Relaxed structures from a DFT study of EtCp adsorbed on Co/Si-terminated CoSi2(110)

They can include metastable forms and reference structures, such as a clean host or a free molecule. Learned potentials proposed many of the starting structures, and made any amorphous part.

A slab (C7Co30H9Si60), relaxed in rev-vdW-DF2 with the first 54 atoms held:
106
Lattice="11.3475 0 0 -3.7825 10.6985 0 0 0 25" pbc="T T F"
Co 0 0 6
Si 6.935 0.446 6
Si 9.456 1.337 6
Co 5.043 1.783 6
Si 0.63 2.229 6
Si 3.152 3.12 6
Co -1.261 3.566 6
Si 5.674 4.012 6
Si 8.195 4.904 6
Co 3.783 5.349 6
Si -0.63 5.795 6
Si 1.891 6.687 6
Co -2.522 7.132 6
Si 4.413 7.578 6
Si 6.935 8.47 6
Co 2.522 8.915 6
Si -1.891 9.361 6
Si 0.63 10.253 6
Si 1.261 0.446 7.891
Co 8.195 0.892 7.891
Si 3.783 1.337 7.891
Si 6.304 2.229 7.891
Co 1.891 2.675 7.891
Si 8.826 3.12 7.891
Si 0 4.012 7.891
Co 6.935 4.458 7.891
Si 2.522 4.904 7.891
Si 5.043 5.795 7.891
Co 0.63 6.241 7.891
Si 7.565 6.687 7.891
Si -1.261 7.578 7.891
Co 5.674 8.024 7.891
Si 1.261 8.47 7.891
Si 3.782 9.361 7.891
Co -0.63 9.807 7.891
Si 6.304 10.253 7.891
Co 0 0 9.783
Si 6.935 0.446 9.783
Si 9.456 1.337 9.783
Co 5.043 1.783 9.783
Si 0.63 2.229 9.783
Si 3.152 3.12 9.783
Co -1.261 3.566 9.783
Si 5.674 4.012 9.783
Si 8.195 4.904 9.783
Co 3.783 5.349 9.783
Si -0.63 5.795 9.783
Si 1.891 6.687 9.783
Co -2.522 7.132 9.783
Si 4.413 7.578 9.783
Si 6.935 8.47 9.783
Co 2.522 8.915 9.783
Si -1.891 9.361 9.783
Si 0.63 10.253 9.783
Co 6.923 4.468 11.623
Co 0.618 6.23 11.621
Co 5.675 8.014 11.613
Co -0.626 9.8 11.625
Si 1.251 0.415 11.721
Co 8.203 0.888 11.718
Si 3.798 1.323 11.69
Si 6.289 2.248 11.691
Co 1.892 2.681 11.715
Si 8.806 3.161 11.67
Si -0.04 4.02 11.731
Si 2.533 4.931 11.69
Si 5.03 5.797 11.706
Si 7.577 6.692 11.687
Si -1.274 7.573 11.68
Si 1.266 8.46 11.701
Si 3.776 9.328 11.695
Si 6.323 10.206 11.665
Si 9.573 1.382 13.351
Si 6.83 0.378 13.459
Si 0.701 2.256 13.536
Si 3.253 3.189 13.47
Si 8.143 4.926 13.541
Si -0.616 5.79 13.536
Si 1.815 6.638 13.543
Co -2.514 7.133 13.546
Si 6.913 8.421 13.545
Si -1.864 9.371 13.539
Co 5.048 1.786 13.566
Si 5.724 4.043 13.583
Co 3.782 5.402 13.582
Si 4.51 7.626 13.577
Co 2.526 8.858 13.581
Si 0.588 10.225 13.569
Co 10.058 3.556 13.702
Co 7.54 10.694 13.654
C 10.113 0.713 15.33
C 9.562 2.16 15.304
C 0.586 2.243 15.52
C 0.187 0.794 15.559
C -0.679 3.068 15.618
H 8.561 2.327 15.713
H 5.691 10.614 15.71
H 0.756 0.055 16.124
H 1.462 2.555 16.095
H 0.543 5.651 16.06
H 9.587 4.679 16.537
C -0.841 4.099 16.718
C 0.339 5.035 16.949
H 1.261 4.484 17.191
H -1.018 3.523 17.651
H 0.127 5.714 17.787

A slab (C7Co30H9Si60), relaxed in rev-vdW-DF2 with the first 54 atoms held:
106
Lattice="11.3475 0 0 -3.7825 10.6985 0 0 0 25" pbc="T T F"
Co 0 0 6
Si 6.935 0.446 6
Si 9.456 1.337 6
Co 5.043 1.783 6
Si 0.63 2.229 6
Si 3.152 3.12 6
Co -1.261 3.566 6
Si 5.674 4.012 6
Si 8.195 4.904 6
Co 3.783 5.349 6
Si -0.63 5.795 6
Si 1.891 6.687 6
Co -2.522 7.132 6
Si 4.413 7.578 6
Si 6.935 8.47 6
Co 2.522 8.915 6
Si -1.891 9.361 6
Si 0.63 10.253 6
Si 1.261 0.446 7.891
Co 8.195 0.892 7.891
Si 3.783 1.337 7.891
Si 6.304 2.229 7.891
Co 1.891 2.675 7.891
Si 8.826 3.12 7.891
Si 0 4.012 7.891
Co 6.935 4.458 7.891
Si 2.522 4.904 7.891
Si 5.043 5.795 7.891
Co 0.63 6.241 7.891
Si 7.565 6.687 7.891
Si -1.261 7.578 7.891
Co 5.674 8.024 7.891
Si 1.261 8.47 7.891
Si 3.782 9.361 7.891
Co -0.63 9.807 7.891
Si 6.304 10.253 7.891
Co 0 0 9.783
Si 6.935 0.446 9.783
Si 9.456 1.337 9.783
Co 5.043 1.783 9.783
Si 0.63 2.229 9.783
Si 3.152 3.12 9.783
Co -1.261 3.566 9.783
Si 5.674 4.012 9.783
Si 8.195 4.904 9.783
Co 3.783 5.349 9.783
Si -0.63 5.795 9.783
Si 1.891 6.687 9.783
Co -2.522 7.132 9.783
Si 4.413 7.578 9.783
Si 6.935 8.47 9.783
Co 2.522 8.915 9.783
Si -1.891 9.361 9.783
Si 0.63 10.253 9.783
Co 8.218 0.894 11.591
Co 6.942 4.451 11.624
Co 5.671 8.04 11.627
Co -0.64 9.796 11.621
Si 1.253 0.396 11.704
Si 3.802 1.31 11.686
Si 6.317 2.212 11.692
Co 1.874 2.668 11.729
Si 8.851 3.137 11.73
Si -0.032 4.046 11.699
Si 2.53 4.925 11.687
Si 5.05 5.802 11.688
Co 0.627 6.247 11.651
Si 7.561 6.692 11.69
Si -1.285 7.575 11.694
Si 1.269 8.484 11.707
Si 3.769 9.377 11.703
Si 6.342 10.253 11.737
Si 0.497 2.183 13.367
Si 3.307 3.159 13.432
Si 9.353 1.297 13.516
Si 8.157 4.887 13.546
Si -0.65 5.826 13.529
Si 1.901 6.707 13.544
Si 7.046 0.472 13.592
Co 5.083 1.736 13.556
Si 5.729 4.011 13.569
Co 3.805 5.376 13.555
Co 8.8 7.131 13.554
Si 4.44 7.631 13.561
Si 6.878 8.464 13.563
Co 2.51 8.961 13.575
Si -1.858 9.341 13.553
Si 0.541 10.222 13.576
Co -0.002 0.024 13.72
Co -1.252 3.55 13.704
C 0.797 1.456 15.343
C 0.27 2.877 15.356
H 1.865 1.263 15.472
H 0.959 3.71 15.514
C 11.1 0.637 15.917
C 10.299 2.803 15.956
C 10.013 1.467 16.313
H 7.393 2.527 16.341
H 9.718 3.669 16.269
H 7.46 10.312 16.265
H 8.331 0.175 16.35
C 8.772 0.967 16.986
C 7.723 2.038 17.271
H 6.836 1.593 17.744
H 9.065 0.457 17.922
H 8.11 2.814 17.948

A slab (C7Co30H9Si60), relaxed in rev-vdW-DF2 with the first 54 atoms held:
106
Lattice="11.3475 0 0 -3.7825 10.6985 0 0 0 25" pbc="T T F"
Co 0 0 6
Si 6.935 0.446 6
Si 9.456 1.337 6
Co 5.043 1.783 6
Si 0.63 2.229 6
Si 3.152 3.12 6
Co -1.261 3.566 6
Si 5.674 4.012 6
Si 8.195 4.904 6
Co 3.783 5.349 6
Si -0.63 5.795 6
Si 1.891 6.687 6
Co -2.522 7.132 6
Si 4.413 7.578 6
Si 6.935 8.47 6
Co 2.522 8.915 6
Si -1.891 9.361 6
Si 0.63 10.253 6
Si 1.261 0.446 7.891
Co 8.195 0.892 7.891
Si 3.783 1.337 7.891
Si 6.304 2.229 7.891
Co 1.891 2.675 7.891
Si 8.826 3.12 7.891
Si 0 4.012 7.891
Co 6.935 4.458 7.891
Si 2.522 4.904 7.891
Si 5.043 5.795 7.891
Co 0.63 6.241 7.891
Si 7.565 6.687 7.891
Si -1.261 7.578 7.891
Co 5.674 8.024 7.891
Si 1.261 8.47 7.891
Si 3.782 9.361 7.891
Co -0.63 9.807 7.891
Si 6.304 10.253 7.891
Co 0 0 9.783
Si 6.935 0.446 9.783
Si 9.456 1.337 9.783
Co 5.043 1.783 9.783
Si 0.63 2.229 9.783
Si 3.152 3.12 9.783
Co -1.261 3.566 9.783
Si 5.674 4.012 9.783
Si 8.195 4.904 9.783
Co 3.783 5.349 9.783
Si -0.63 5.795 9.783
Si 1.891 6.687 9.783
Co -2.522 7.132 9.783
Si 4.413 7.578 9.783
Si 6.935 8.47 9.783
Co 2.522 8.915 9.783
Si -1.891 9.361 9.783
Si 0.63 10.253 9.783
Co 8.194 0.897 11.622
Co 1.888 2.682 11.609
Co 6.947 4.466 11.609
Co 0.651 6.229 11.622
Si 1.239 0.489 11.669
Si 3.791 1.378 11.697
Si 6.302 2.244 11.705
Si 8.837 3.128 11.684
Si -0.011 4.008 11.685
Si 2.541 4.894 11.71
Si 5.039 5.758 11.691
Si 7.61 6.671 11.73
Si -1.232 7.543 11.665
Co 5.669 8.014 11.711
Si 1.274 8.453 11.693
Si 3.766 9.378 11.689
Co -0.635 9.82 11.725
Si 6.316 10.284 11.729
Si -2.008 9.336 13.366
Si 9.422 1.317 13.543
Si 0.654 2.272 13.535
Co 10.084 3.562 13.542
Si -0.58 5.773 13.536
Si 4.303 7.496 13.461
Si 6.871 8.448 13.511
Si 0.746 10.339 13.465
Si 6.979 0.484 13.579
Co 5.037 1.869 13.581
Si 3.035 3.061 13.584
Si 5.811 4.088 13.592
Si 8.17 4.895 13.555
Co 3.8 5.273 13.585
Si 1.855 6.645 13.583
Co 2.518 8.914 13.563
Co 0.021 0.009 13.699
Co -2.475 7.155 13.66
C -2.039 8.491 15.348
C -2.552 9.951 15.348
C 8.164 7.631 15.546
C 6.928 8.484 15.483
C 7.362 9.93 15.616
H 1.892 0.023 15.752
H -1.046 8.285 15.752
H 6.044 8.167 16.047
H -0.554 2.131 16.134
H 8.194 6.702 16.116
H 9.377 0.082 16.474
C 10.458 0.045 16.695
C -0.361 1.447 16.973
H 0.723 1.447 17.164
H 6.767 10.139 17.622
H 10.492 1.863 17.862

A slab (C7Co30H9Si60), relaxed in rev-vdW-DF2 with the first 54 atoms held:
106
Lattice="11.3475 0 0 -3.7825 10.6985 0 0 0 25" pbc="T T F"
Co 0 0 6
Si 6.935 0.446 6
Si 9.456 1.337 6
Co 5.043 1.783 6
Si 0.63 2.229 6
Si 3.152 3.12 6
Co -1.261 3.566 6
Si 5.674 4.012 6
Si 8.195 4.904 6
Co 3.783 5.349 6
Si -0.63 5.795 6
Si 1.891 6.687 6
Co -2.522 7.132 6
Si 4.413 7.578 6
Si 6.935 8.47 6
Co 2.522 8.915 6
Si -1.891 9.361 6
Si 0.63 10.253 6
Si 1.261 0.446 7.891
Co 8.195 0.892 7.891
Si 3.783 1.337 7.891
Si 6.304 2.229 7.891
Co 1.891 2.675 7.891
Si 8.826 3.12 7.891
Si 0 4.012 7.891
Co 6.935 4.458 7.891
Si 2.522 4.904 7.891
Si 5.043 5.795 7.891
Co 0.63 6.241 7.891
Si 7.565 6.687 7.891
Si -1.261 7.578 7.891
Co 5.674 8.024 7.891
Si 1.261 8.47 7.891
Si 3.782 9.361 7.891
Co -0.63 9.807 7.891
Si 6.304 10.253 7.891
Co 0 0 9.783
Si 6.935 0.446 9.783
Si 9.456 1.337 9.783
Co 5.043 1.783 9.783
Si 0.63 2.229 9.783
Si 3.152 3.12 9.783
Co -1.261 3.566 9.783
Si 5.674 4.012 9.783
Si 8.195 4.904 9.783
Co 3.783 5.349 9.783
Si -0.63 5.795 9.783
Si 1.891 6.687 9.783
Co -2.522 7.132 9.783
Si 4.413 7.578 9.783
Si 6.935 8.47 9.783
Co 2.522 8.915 9.783
Si -1.891 9.361 9.783
Si 0.63 10.253 9.783
Co 8.196 0.872 11.625
Co 1.907 2.705 11.61
Co 0.63 6.235 11.621
Co 5.677 8.024 11.624
Co -0.642 9.804 11.631
Si 1.252 0.472 11.693
Si 3.771 1.329 11.665
Si 6.298 2.194 11.694
Si 8.837 3.094 11.685
Si -0.002 4.006 11.698
Si 5.012 5.802 11.744
Si 7.567 6.704 11.686
Si -1.263 7.571 11.69
Si 1.263 8.465 11.691
Si 3.76 9.356 11.69
Si 6.324 10.259 11.707
Co 6.909 4.45 11.754
Si 2.559 4.937 11.75
Si 8.343 4.939 13.428
Si 6.935 0.428 13.537
Si 9.392 1.322 13.547
Co 4.984 1.715 13.526
Si 3.118 3.12 13.531
Si 5.607 3.927 13.541
Si 4.434 7.659 13.494
Si -1.888 9.393 13.538
Co 0.004 0.046 13.573
Si 0.732 2.258 13.574
Co -1.227 3.529 13.563
Si -0.586 5.803 13.579
Si 1.81 6.663 13.554
Co -2.511 7.152 13.555
Si 6.923 8.488 13.553
Co 2.506 8.884 13.572
Si 0.595 10.187 13.556
Co 3.77 5.415 13.731
C 5.888 4.002 15.538
C 5.171 5.306 15.507
H 5.708 6.253 15.483
H 6.954 3.967 15.784
C 3.86 5.085 15.991
C 4.95 3.07 16.175
H 1.667 3.336 16.342
H 3.156 5.867 16.274
H 2.763 1.058 16.401
H 5.181 2.024 16.378
C 3.753 3.706 16.434
C 2.509 3.127 17.03
C 2.575 1.631 17.323
H 1.627 1.277 17.749
H 3.376 1.396 18.04
H 2.27 3.688 17.953

A slab (C7Co30H9Si60), relaxed in rev-vdW-DF2 with the first 54 atoms held:
106
Lattice="11.3475 0 0 -3.7825 10.6985 0 0 0 25" pbc="T T F"
Co 0 0 6
Si 6.935 0.446 6
Si 9.456 1.337 6
Co 5.043 1.783 6
Si 0.63 2.229 6
Si 3.152 3.12 6
Co -1.261 3.566 6
Si 5.674 4.012 6
Si 8.195 4.904 6
Co 3.783 5.349 6
Si -0.63 5.795 6
Si 1.891 6.687 6
Co -2.522 7.132 6
Si 4.413 7.578 6
Si 6.935 8.47 6
Co 2.522 8.915 6
Si -1.891 9.361 6
Si 0.63 10.253 6
Si 1.261 0.446 7.891
Co 8.195 0.892 7.891
Si 3.783 1.337 7.891
Si 6.304 2.229 7.891
Co 1.891 2.675 7.891
Si 8.826 3.12 7.891
Si 0 4.012 7.891
Co 6.935 4.458 7.891
Si 2.522 4.904 7.891
Si 5.043 5.795 7.891
Co 0.63 6.241 7.891
Si 7.565 6.687 7.891
Si -1.261 7.578 7.891
Co 5.674 8.024 7.891
Si 1.261 8.47 7.891
Si 3.782 9.361 7.891
Co -0.63 9.807 7.891
Si 6.304 10.253 7.891
Co 0 0 9.783
Si 6.935 0.446 9.783
Si 9.456 1.337 9.783
Co 5.043 1.783 9.783
Si 0.63 2.229 9.783
Si 3.152 3.12 9.783
Co -1.261 3.566 9.783
Si 5.674 4.012 9.783
Si 8.195 4.904 9.783
Co 3.783 5.349 9.783
Si -0.63 5.795 9.783
Si 1.891 6.687 9.783
Co -2.522 7.132 9.783
Si 4.413 7.578 9.783
Si 6.935 8.47 9.783
Co 2.522 8.915 9.783
Si -1.891 9.361 9.783
Si 0.63 10.253 9.783
Co 8.188 0.896 11.625
Co 6.913 4.456 11.593
Co 0.638 6.251 11.623
Co 5.675 8.008 11.627
Co -0.626 9.802 11.646
Si 1.253 0.422 11.687
Si 3.817 1.303 11.699
Si 6.28 2.213 11.73
Co 1.91 2.68 11.729
Si 8.813 3.135 11.692
Si -0.019 4.037 11.686
Si 2.529 4.952 11.704
Si 5.006 5.795 11.737
Si 7.578 6.673 11.704
Si -1.27 7.566 11.707
Si 1.284 8.472 11.694
Si 3.784 9.354 11.691
Si 6.299 10.245 11.689
Si 0.478 2.187 13.43
Si 3.287 3.165 13.366
Si 6.972 0.461 13.547
Si 5.779 4.053 13.517
Si -1.888 9.349 13.549
Si 0.642 10.219 13.534
Si 9.402 1.333 13.569
Co 10.049 3.605 13.555
Si 8.094 4.883 13.591
Si -0.555 5.821 13.572
Si 1.858 6.705 13.552
Co 8.834 7.099 13.574
Si 4.467 7.584 13.563
Si 6.901 8.418 13.561
Co 2.544 8.916 13.555
Co 7.545 10.669 13.557
Co 5.035 1.799 13.704
Co 3.784 5.324 13.72
C 2.986 3.889 15.345
C 3.506 2.466 15.353
H 2.815 1.634 15.505
H 1.919 4.086 15.474
C 4.034 4.701 15.922
C 4.826 2.531 15.951
H 5.4 1.661 16.266
H 7.735 2.8 16.321
C 5.118 3.865 16.313
H 3.899 5.726 16.269
H 6.802 5.154 16.361
C 6.361 4.355 16.988
C 7.41 3.28 17.258
H 8.298 3.719 17.732
H 7.023 2.497 17.928
H 6.072 4.855 17.93
